Relaxed point defects in Ni3SbSn2 (Cmcm)

Each is one defect in a periodic cell, named by the atoms that it adds and removes. Nearby atoms may have rearranged, and its site needn't be the most stable one. Unless it was free, the lattice is the bulk crystal's, which may come from another functional.

One interstitial H atom (HNi18Sb6Sn12), relaxed in r2SCAN with the lattice free:
37
Lattice="0 6.8597 -5.0355 5.9199 10.2763 -15.1245 0 20.5525 -30.249" pbc="T T T"
Ni 4.009 34.257 -45.37
Sn 3.768 29.654 -39.072
Ni 4.011 27.399 -37.806
Sn 3.914 25.108 -36.548
Ni 0.008 27.411 -35.286
Ni 4.003 27.41 -35.286
Sn 2.013 26.287 -34.027
Ni 1.896 23.994 -32.767
Sn 2.009 21.682 -31.497
Ni 1.928 23.981 -30.246
Sb 0.008 22.794 -28.985
Sn 3.924 22.854 -28.996
Ni 0.008 20.558 -27.721
Ni 4.014 20.561 -27.735
Sb 0.008 18.31 -26.467
Sn 3.917 18.257 -26.492
Ni 0.008 20.55 -25.214
Sn 2.168 19.377 -23.948
H 0.008 19.626 -23.943
Ni 1.925 17.123 -22.681
Sn 2.022 14.832 -21.424
Ni 4.035 13.72 -20.187
Ni 1.934 17.134 -20.162
Sb 0.008 15.955 -18.91
Sn 3.923 16.011 -18.902
Ni 0.008 13.687 -17.639
Ni 4.041 13.717 -17.642
Sb 0.008 11.448 -16.364
Sn 3.927 11.406 -16.373
Ni 0.008 13.712 -15.132
Sn 2.013 12.578 -13.871
Ni 1.923 10.285 -12.61
Sn 2.02 7.981 -11.367
Sb 0.008 9.092 -8.841
Ni 0.008 6.863 -7.57
Sb 0.008 4.63 -6.32
Ni 1.902 3.443 -5.062
